Relaxed structures: P4/mmm TiAlN2(001) [rock salt (100)] on Pmmn Cu3Al(021)

10 cells of TiAlN2(001) on 2 of Cu3Al(021), with [110] along [100]; the film is strained by +1.0% and +0.0% in the plane and −0.1% along its normal. The learned potential PET-MAD placed the film on the substrate, for up to three pairs of terminations. DFT then relaxed up to 6 Å on each side of the interface, with the rest of the substrate held and the rest of the film rigid, and the same atoms of each slab alone.

The interface (54 Al, 72 Cu, 60 N and 30 Ti atoms), relaxed in r2SCAN+rVV10:
216
Lattice="4.1751 0 0 0 20.679 0 0 0 38.4" pbc="T T F"
Al 4.172 8.54 7.022
Al 4.172 18.88 7.022
Cu 4.172 0.77 7.101
Cu 4.171 3.38 7.066
Cu 4.174 5.961 7.077
Cu 4.172 11.11 7.101
Cu 4.171 13.719 7.066
Cu 4.174 16.3 7.077
Al 2.085 2.066 7.556
Cu 2.086 7.238 7.644
Cu 2.086 9.826 7.647
Al 2.085 12.405 7.556
Cu 2.086 17.578 7.644
Cu 2.086 20.165 7.647
Cu 2.086 4.665 7.66
Cu 2.086 15.005 7.66
Cu 4.175 2.072 9.22
Al 4.175 4.668 9.186
Cu 4.175 7.252 9.226
Cu 0 9.828 9.217
Cu 4.175 12.411 9.22
Al 4.175 15.007 9.186
Cu 4.175 17.592 9.226
Cu 0 20.168 9.217
Cu 2.087 0.798 9.877
Cu 2.087 3.353 9.871
Cu 2.088 5.961 9.891
Al 2.088 8.536 9.881
Cu 2.087 11.137 9.877
Cu 2.087 13.693 9.871
Cu 2.088 16.301 9.891
Al 2.088 18.876 9.881
Al 0 0.792 11.389
Cu 4.174 3.371 11.379
Cu 0 5.952 11.38
Cu 0.001 8.538 11.396
Al 0 11.132 11.389
Cu 4.174 13.711 11.379
Cu 0 16.292 11.38
Cu 0.001 18.877 11.396
Cu 2.088 2.098 12.077
Al 2.088 4.684 12.082
Cu 2.088 7.272 12.085
Cu 2.088 9.842 12.088
Cu 2.088 12.438 12.077
Al 2.088 15.023 12.082
Cu 2.088 17.612 12.085
Cu 2.088 20.182 12.088
Cu 0 2.045 13.577
Cu 0 4.616 13.58
Al 0 7.204 13.583
Cu 0 9.79 13.587
Cu 0 12.385 13.577
Cu 0 14.955 13.58
Al 0 17.544 13.583
Cu 0 20.129 13.587
Al 2.087 11.12 14.249
Cu 2.087 18.85 14.23
Al 2.087 0.781 14.262
Cu 2.087 3.396 14.3
Cu 2.087 5.897 14.31
Cu 2.087 8.51 14.273
Cu 2.087 13.683 14.279
Cu 2.087 16.286 14.286
Cu 0 11.11 15.731
Cu 4.175 0.756 15.834
Al 4.175 3.392 15.838
Cu 4.175 5.878 15.808
Cu 4.175 16.29 15.835
Cu 4.175 18.856 15.753
Cu 4.175 8.527 15.871
Al 0 13.643 15.86
Cu 2.087 20.114 16.343
Cu 2.087 2.103 16.402
Al 2.087 7.162 16.436
Cu 2.087 9.874 16.379
Cu 2.087 14.975 16.36
Al 2.087 17.645 16.486
Cu 2.087 12.32 16.553
Cu 2.087 4.655 16.68
Cu 4.173 2.02 18.03
Cu 4.173 7.147 18.02
Al 4.173 9.999 17.98
Cu 4.174 15.035 18.015
Al 4.173 20.074 18.025
Cu 4.174 17.59 18.157
Cu 2.085 0.68 18.338
Cu 2.085 8.574 18.355
Al 2.086 13.834 18.487
Cu 2.086 16.311 18.459
Cu 4.174 4.598 18.556
Al 2.086 3.092 18.735
Cu 4.173 12.514 18.75
Cu 2.086 6.16 18.874
Cu 2.086 11.001 18.935
Cu 2.086 18.894 18.927
Ti 4.172 14.856 20.635
Ti 4.172 2.47 20.748
Ti 4.173 6.61 20.749
Ti 2.085 0.391 20.82
Ti 2.085 8.663 20.828
Ti 4.172 10.721 20.889
Ti 2.085 16.913 20.899
Ti 4.172 18.977 20.866
N 2.085 2.482 20.99
Ti 2.085 4.555 20.976
N 2.085 6.59 21.042
Ti 2.085 12.791 20.965
N 2.085 18.99 21.047
N 4.172 0.382 21.079
N 4.173 4.555 21.142
N 4.173 8.661 21.079
N 2.085 10.728 21.096
N 4.172 12.793 21.133
N 2.085 14.854 21.063
N 4.172 16.922 21.108
Al 4.172 0.407 23.004
Al 2.085 2.451 22.993
Al 2.085 6.614 23.023
Al 4.172 8.644 23.021
Al 2.085 14.87 23.015
Al 4.172 16.898 23.031
Al 2.085 19.007 23.021
N 2.085 0.406 23.062
N 4.172 2.461 23.066
N 2.085 4.525 23.098
Al 4.172 4.534 23.056
N 4.173 6.606 23.09
N 2.085 8.654 23.081
Al 2.085 10.715 23.053
N 4.172 10.721 23.092
N 2.085 12.804 23.109
Al 4.172 12.832 23.059
N 4.172 14.866 23.111
N 2.085 16.93 23.086
N 4.172 19.004 23.07
Ti 2.085 0.399 25.146
Ti 4.172 2.453 25.144
Ti 4.172 19.009 25.143
N 4.172 0.393 25.177
N 2.085 2.46 25.181
Ti 2.085 4.523 25.157
N 4.172 4.527 25.182
N 2.085 6.595 25.185
Ti 4.172 6.602 25.157
Ti 2.085 8.659 25.16
N 4.172 8.663 25.191
N 2.085 10.729 25.183
Ti 4.172 10.724 25.156
Ti 2.085 12.805 25.162
N 4.172 12.799 25.189
N 2.085 14.87 25.195
Ti 4.172 14.874 25.161
Ti 2.085 16.936 25.152
N 4.172 16.939 25.185
N 2.085 19.007 25.172
N 2.085 0.392 27.255
Al 4.172 0.392 27.255
Al 2.085 2.46 27.255
N 4.172 2.46 27.255
N 2.085 4.528 27.255
Al 4.172 4.528 27.255
Al 2.085 6.596 27.255
N 4.172 6.596 27.255
N 2.085 8.664 27.255
Al 4.172 8.664 27.255
Al 2.085 10.732 27.255
N 4.172 10.732 27.255
N 2.085 12.8 27.255
Al 4.172 12.8 27.255
Al 2.085 14.868 27.255
N 4.172 14.868 27.255
N 2.085 16.936 27.255
Al 4.172 16.936 27.255
Al 2.085 19.004 27.255
N 4.172 19.004 27.255
Ti 2.084 0.391 29.331
N 4.172 0.392 29.324
N 2.084 2.46 29.324
Ti 4.172 2.459 29.331
Ti 2.084 4.527 29.331
N 4.172 4.528 29.324
N 2.084 6.595 29.324
Ti 4.172 6.595 29.331
Ti 2.084 8.663 29.331
N 4.172 8.663 29.324
N 2.084 10.731 29.324
Ti 4.172 10.731 29.331
Ti 2.084 12.799 29.331
N 4.172 12.799 29.324
N 2.084 14.867 29.324
Ti 4.172 14.867 29.331
Ti 2.084 16.935 29.331
N 4.172 16.935 29.324
N 2.084 19.003 29.324
Ti 4.172 19.003 29.331
Al 4.173 0.395 31.394
Al 2.085 2.463 31.394
Al 4.173 4.531 31.394
Al 2.085 6.599 31.394
Al 4.173 8.667 31.394
Al 2.085 10.735 31.394
Al 4.173 12.802 31.394
Al 2.085 14.87 31.394
Al 4.173 16.938 31.394
Al 2.085 19.006 31.394
N 2.08 0.392 31.481
N 4.167 2.46 31.481
N 2.08 4.528 31.481
N 4.167 6.596 31.481
N 2.08 8.664 31.481
N 4.167 10.732 31.481
N 2.08 12.8 31.481
N 4.167 14.867 31.481
N 2.08 16.935 31.481
N 4.167 19.003 31.481

The strained slab of P4/mmm TiAlN2(001) [rock salt (100)] alone (30 Al, 60 N and 30 Ti atoms), relaxed in r2SCAN+rVV10:
120
Lattice="4.1751 0 0 0 20.679 0 0 0 24" pbc="T T F"
N 4.172 0.403 6.738
N 2.085 2.471 6.738
N 4.172 4.539 6.738
N 2.085 6.607 6.738
N 4.172 8.675 6.738
N 2.085 10.742 6.738
N 4.172 12.81 6.738
N 2.085 14.878 6.738
N 4.172 16.946 6.738
N 2.085 19.014 6.738
Ti 2.085 0.403 6.781
Ti 4.172 2.471 6.781
Ti 2.085 4.539 6.781
Ti 4.172 6.607 6.781
Ti 2.085 8.674 6.781
Ti 4.172 10.742 6.781
Ti 2.085 12.81 6.781
Ti 4.172 14.878 6.781
Ti 2.085 16.946 6.781
Ti 4.172 19.014 6.781
N 2.085 0.403 8.801
Al 4.173 0.403 8.805
Al 2.085 2.471 8.805
N 4.173 2.471 8.801
N 2.084 4.539 8.801
Al 4.172 4.539 8.805
Al 2.085 6.607 8.805
N 4.172 6.606 8.801
N 2.085 8.675 8.801
Al 4.172 8.675 8.805
Al 2.085 10.743 8.805
N 4.173 10.742 8.801
N 2.085 12.811 8.801
Al 4.172 12.81 8.805
Al 2.085 14.879 8.805
N 4.172 14.878 8.801
N 2.085 16.946 8.801
Al 4.172 16.946 8.805
Al 2.085 19.014 8.805
N 4.173 19.014 8.801
Ti 2.085 0.403 10.893
N 4.173 0.403 10.893
N 2.085 2.471 10.893
Ti 4.173 2.471 10.893
Ti 2.085 4.539 10.893
N 4.173 4.539 10.893
N 2.085 6.607 10.893
Ti 4.173 6.607 10.893
Ti 2.085 8.675 10.893
N 4.173 8.675 10.893
N 2.085 10.743 10.893
Ti 4.173 10.743 10.893
Ti 2.085 12.811 10.893
N 4.173 12.811 10.893
N 2.085 14.879 10.893
Ti 4.173 14.879 10.893
Ti 2.085 16.947 10.893
N 4.173 16.947 10.893
N 2.085 19.014 10.893
Ti 4.173 19.014 10.893
N 2.086 0.404 12.983
Al 4.173 0.404 12.983
Al 2.086 2.471 12.983
N 4.173 2.471 12.983
N 2.086 4.539 12.983
Al 4.173 4.539 12.983
Al 2.086 6.607 12.983
N 4.173 6.607 12.983
N 2.086 8.675 12.983
Al 4.173 8.675 12.983
Al 2.086 10.743 12.983
N 4.173 10.743 12.983
N 2.086 12.811 12.983
Al 4.173 12.811 12.983
Al 2.086 14.879 12.983
N 4.173 14.879 12.983
N 2.086 16.947 12.983
Al 4.173 16.947 12.983
Al 2.086 19.015 12.983
N 4.173 19.015 12.983
Ti 2.085 0.402 15.06
N 4.172 0.403 15.053
N 2.085 2.471 15.053
Ti 4.173 2.47 15.06
Ti 2.085 4.538 15.06
N 4.172 4.539 15.053
N 2.085 6.606 15.053
Ti 4.173 6.606 15.06
Ti 2.085 8.674 15.06
N 4.172 8.674 15.053
N 2.085 10.742 15.053
Ti 4.173 10.742 15.06
Ti 2.085 12.81 15.06
N 4.172 12.81 15.053
N 2.085 14.878 15.053
Ti 4.173 14.878 15.06
Ti 2.085 16.946 15.06
N 4.172 16.946 15.053
N 2.085 19.014 15.053
Ti 4.173 19.014 15.06
Al 4.174 0.406 17.122
Al 2.086 2.474 17.122
Al 4.174 4.542 17.122
Al 2.086 6.61 17.122
Al 4.174 8.678 17.122
Al 2.086 10.746 17.122
Al 4.174 12.813 17.122
Al 2.086 14.881 17.122
Al 4.174 16.949 17.122
Al 2.086 19.017 17.122
N 2.081 0.403 17.21
N 4.168 2.471 17.21
N 2.081 4.539 17.21
N 4.168 6.607 17.21
N 2.081 8.675 17.21
N 4.168 10.743 17.21
N 2.081 12.811 17.21
N 4.168 14.878 17.21
N 2.081 16.946 17.21
N 4.168 19.014 17.21

The interface (54 Al, 72 Cu, 60 N and 30 Ti atoms), relaxed in r2SCAN+rVV10:
216
Lattice="4.1751 0 0 0 20.679 0 0 0 38.4" pbc="T T F"
Al 4.172 8.54 7.042
Al 4.172 18.88 7.042
Cu 4.172 0.77 7.12
Cu 4.171 3.38 7.086
Cu 4.174 5.961 7.097
Cu 4.172 11.11 7.12
Cu 4.171 13.719 7.086
Cu 4.174 16.3 7.097
Al 2.085 2.066 7.575
Al 2.085 12.405 7.575
Cu 2.086 4.665 7.68
Cu 2.086 7.238 7.664
Cu 2.086 9.826 7.666
Cu 2.086 15.005 7.68
Cu 2.086 17.578 7.664
Cu 2.086 20.165 7.666
Cu 4.175 2.072 9.24
Al 4.175 4.668 9.205
Cu 4.175 7.252 9.246
Cu 0 9.828 9.237
Cu 4.175 12.411 9.24
Al 4.175 15.007 9.205
Cu 4.175 17.592 9.246
Cu 0 20.168 9.237
Cu 2.087 0.798 9.897
Cu 2.087 3.353 9.891
Cu 2.088 5.961 9.911
Al 2.088 8.536 9.9
Cu 2.087 11.137 9.897
Cu 2.087 13.693 9.891
Cu 2.088 16.301 9.911
Al 2.088 18.876 9.9
Al 0 0.792 11.409
Cu 4.174 3.371 11.399
Cu 0 5.952 11.4
Cu 0.001 8.538 11.416
Al 0 11.132 11.409
Cu 4.174 13.711 11.399
Cu 0 16.292 11.4
Cu 0.001 18.877 11.416
Cu 2.088 2.098 12.097
Al 2.088 4.684 12.102
Cu 2.088 7.272 12.105
Cu 2.088 9.842 12.108
Cu 2.088 12.438 12.097
Al 2.088 15.023 12.102
Cu 2.088 17.612 12.105
Cu 2.088 20.182 12.108
Cu 0 2.045 13.596
Cu 0 4.616 13.6
Al 0 7.204 13.603
Cu 0 9.79 13.607
Cu 0 12.385 13.596
Cu 0 14.955 13.6
Al 0 17.544 13.603
Cu 0 20.129 13.607
Al 2.088 0.767 14.312
Cu 2.088 3.37 14.277
Cu 2.088 5.914 14.32
Cu 2.088 8.529 14.295
Al 2.088 11.078 14.277
Cu 2.088 13.695 14.312
Cu 2.088 16.299 14.308
Cu 2.088 18.835 14.3
Al 0.002 3.358 15.793
Cu 0.002 8.538 15.818
Cu 0.001 11.044 15.779
Cu 0.002 16.311 15.806
Cu 0.002 18.831 15.818
Cu 0.002 0.777 15.871
Cu 0.002 5.891 15.858
Al 0.002 13.676 15.893
Al 2.09 7.231 16.444
Cu 2.089 12.298 16.445
Cu 2.09 15.05 16.417
Cu 2.09 20.113 16.432
Cu 2.09 2.118 16.454
Cu 2.089 4.597 16.508
Cu 2.089 9.815 16.549
Al 2.089 17.586 16.662
Cu 0.004 7.199 17.999
Cu 0.003 12.229 18.036
Cu 0.003 15.095 18.02
Al 0.004 20.141 17.989
Cu 0.005 2.133 18.117
Cu 0.004 4.589 18.168
Al 0.003 9.746 18.153
Cu 0.002 17.584 18.223
Cu 2.093 0.792 18.404
Al 2.09 13.684 18.384
Cu 2.092 5.898 18.541
Cu 2.091 8.43 18.655
Cu 2.09 11.057 18.811
Cu 2.091 16.251 18.787
Cu 2.091 18.963 18.832
Al 2.094 3.304 18.907
Al 0.01 7.352 20.495
Al 0.009 15.567 20.541
Al 0.01 11.507 20.637
Al 0.01 3.181 20.847
Al 0.011 19.622 20.789
Al 2.099 1.002 20.854
N 2.099 3.192 20.966
Al 2.099 5.332 20.989
Al 2.099 9.426 21.004
Al 2.099 17.597 21.034
N 0.011 1.055 21.087
N 0.011 5.273 21.091
N 2.099 7.366 21.059
N 0.011 9.425 21.104
N 2.1 11.464 21.083
N 0.011 13.52 21.12
Al 2.099 13.53 21.067
N 2.1 15.591 21.094
N 2.099 19.64 21.079
N 0.011 17.619 21.153
Ti 0.011 1.094 23.05
N 0.011 3.18 23.129
Ti 2.099 3.163 23.058
Ti 0.011 5.286 23.058
N 2.099 5.259 23.137
Ti 2.099 7.337 23.083
Ti 0.012 9.381 23.068
Ti 2.099 11.445 23.106
Ti 0.012 13.53 23.099
Ti 2.099 15.585 23.114
Ti 0.012 17.616 23.111
Ti 2.099 19.715 23.111
N 2.099 1.097 23.154
N 2.099 9.392 23.175
N 2.099 13.516 23.175
N 2.099 17.642 23.206
N 0.011 19.706 23.225
N 0.011 7.325 23.273
N 0.012 11.455 23.267
N 0.012 15.576 23.299
Al 2.099 1.115 25.214
Al 0.011 3.18 25.194
N 2.099 3.179 25.225
Al 2.099 5.246 25.206
Al 0.012 7.319 25.236
Al 2.099 9.381 25.231
Al 0.012 11.446 25.237
Al 2.099 13.513 25.238
Al 2.099 17.65 25.24
Al 0.012 19.723 25.227
N 0.012 1.122 25.255
N 0.012 5.226 25.255
N 2.099 7.311 25.268
N 0.012 9.385 25.275
N 2.099 11.451 25.27
N 0.012 13.511 25.282
Al 0.012 15.577 25.257
N 2.099 15.577 25.28
N 0.012 17.66 25.285
N 2.099 19.725 25.264
Ti 0.012 1.109 27.351
N 2.099 1.109 27.351
N 0.012 3.177 27.351
Ti 2.099 3.177 27.351
Ti 0.012 5.245 27.351
N 2.099 5.245 27.351
N 0.012 7.313 27.351
Ti 2.099 7.313 27.351
Ti 0.012 9.381 27.351
N 2.099 9.381 27.351
N 0.012 11.449 27.351
Ti 2.099 11.449 27.351
Ti 0.012 13.517 27.351
N 2.099 13.517 27.351
N 0.012 15.585 27.351
Ti 2.099 15.585 27.351
Ti 0.012 17.652 27.351
N 2.099 17.652 27.351
N 0.012 19.72 27.351
Ti 2.099 19.72 27.351
N 0.011 1.109 29.423
Al 2.1 1.109 29.423
Al 0.012 3.177 29.423
N 2.099 3.177 29.423
N 0.011 5.245 29.423
Al 2.1 5.245 29.423
Al 0.012 7.313 29.423
N 2.099 7.312 29.423
N 0.011 9.38 29.423
Al 2.1 9.381 29.423
Al 0.012 11.449 29.423
N 2.099 11.448 29.423
N 0.011 13.516 29.423
Al 2.1 13.517 29.423
Al 0.012 15.584 29.423
N 2.099 15.584 29.423
N 0.011 17.652 29.423
Al 2.1 17.652 29.423
Al 0.012 19.72 29.423
N 2.099 19.72 29.423
Ti 0.007 1.107 31.423
Ti 2.095 3.174 31.423
Ti 0.007 5.242 31.423
Ti 2.095 7.31 31.423
Ti 0.007 9.378 31.423
Ti 2.095 11.446 31.423
Ti 0.007 13.514 31.423
Ti 2.095 15.582 31.423
Ti 0.007 17.65 31.423
Ti 2.095 19.718 31.423
N 2.095 1.107 31.468
N 0.007 3.175 31.468
N 2.095 5.243 31.468
N 0.007 7.311 31.468
N 2.095 9.379 31.468
N 0.007 11.447 31.468
N 2.095 13.514 31.468
N 0.007 15.582 31.468
N 2.095 17.65 31.468
N 0.007 19.718 31.468

The strained slab of P4/mmm TiAlN2(001) [rock salt (100)] alone (30 Al, 60 N and 30 Ti atoms), relaxed in r2SCAN+rVV10:
120
Lattice="4.1751 0 0 0 20.679 0 0 0 24" pbc="T T F"
N 0.015 1.108 6.734
N 2.103 3.175 6.734
N 0.016 5.244 6.734
N 2.103 7.311 6.734
N 0.016 9.38 6.734
N 2.103 11.447 6.734
N 0.015 13.515 6.734
N 2.103 15.583 6.734
N 0.016 17.651 6.734
N 2.103 19.719 6.734
Al 2.103 1.108 6.842
Al 0.015 3.176 6.842
Al 2.103 5.243 6.843
Al 0.016 7.312 6.843
Al 2.103 9.379 6.843
Al 0.015 11.447 6.843
Al 2.103 13.515 6.843
Al 0.016 15.583 6.843
Al 2.104 17.651 6.843
Al 0.016 19.719 6.843
Ti 0.015 1.108 8.895
N 2.103 1.108 8.895
N 0.015 3.176 8.896
Ti 2.103 3.176 8.895
Ti 0.015 5.244 8.895
N 2.103 5.244 8.896
N 0.015 7.311 8.896
Ti 2.103 7.311 8.895
Ti 0.015 9.379 8.895
N 2.103 9.379 8.896
N 0.015 11.447 8.896
Ti 2.103 11.447 8.895
Ti 0.015 13.515 8.895
N 2.103 13.515 8.896
N 0.015 15.583 8.896
Ti 2.103 15.583 8.895
Ti 0.015 17.651 8.895
N 2.103 17.651 8.896
N 0.015 19.719 8.896
Ti 2.103 19.719 8.895
N 0.016 1.108 11
Al 2.103 1.108 10.99
Al 0.016 3.176 10.99
N 2.103 3.176 11
N 0.016 5.244 11
Al 2.103 5.244 10.99
Al 0.016 7.311 10.99
N 2.103 7.311 11
N 0.015 9.379 11
Al 2.103 9.379 10.99
Al 0.016 11.447 10.99
N 2.103 11.447 11
N 0.015 13.515 11
Al 2.103 13.515 10.99
Al 0.016 15.583 10.99
N 2.103 15.583 11
N 0.016 17.651 11
Al 2.103 17.651 10.99
Al 0.016 19.719 10.99
N 2.103 19.719 11
Ti 0.016 1.108 13.091
N 2.103 1.108 13.091
N 0.016 3.176 13.091
Ti 2.103 3.176 13.091
Ti 0.016 5.244 13.091
N 2.103 5.244 13.091
N 0.016 7.311 13.091
Ti 2.103 7.311 13.091
Ti 0.016 9.379 13.091
N 2.103 9.379 13.091
N 0.016 11.447 13.091
Ti 2.103 11.447 13.091
Ti 0.016 13.515 13.091
N 2.103 13.515 13.091
N 0.016 15.583 13.091
Ti 2.103 15.583 13.091
Ti 0.016 17.651 13.091
N 2.103 17.651 13.091
N 0.016 19.719 13.091
Ti 2.103 19.719 13.091
N 0.015 1.107 15.162
Al 2.104 1.108 15.163
Al 0.016 3.176 15.163
N 2.103 3.175 15.162
N 0.015 5.243 15.162
Al 2.104 5.244 15.163
Al 0.016 7.311 15.163
N 2.103 7.311 15.162
N 0.015 9.379 15.162
Al 2.104 9.379 15.163
Al 0.016 11.447 15.163
N 2.103 11.447 15.162
N 0.015 13.515 15.162
Al 2.104 13.515 15.163
Al 0.016 15.583 15.163
N 2.103 15.583 15.162
N 0.015 17.651 15.162
Al 2.104 17.651 15.163
Al 0.016 19.719 15.163
N 2.103 19.718 15.162
Ti 0.011 1.105 17.163
N 2.099 1.106 17.208
N 0.011 3.174 17.208
Ti 2.099 3.173 17.163
Ti 0.011 5.241 17.163
N 2.099 5.241 17.208
N 0.011 7.309 17.208
Ti 2.099 7.309 17.163
Ti 0.011 9.377 17.163
N 2.099 9.377 17.208
N 0.011 11.445 17.208
Ti 2.099 11.445 17.163
Ti 0.011 13.512 17.163
N 2.099 13.513 17.208
N 0.011 15.581 17.208
Ti 2.099 15.58 17.163
Ti 0.011 17.648 17.163
N 2.099 17.649 17.208
N 0.011 19.717 17.208
Ti 2.099 19.716 17.163
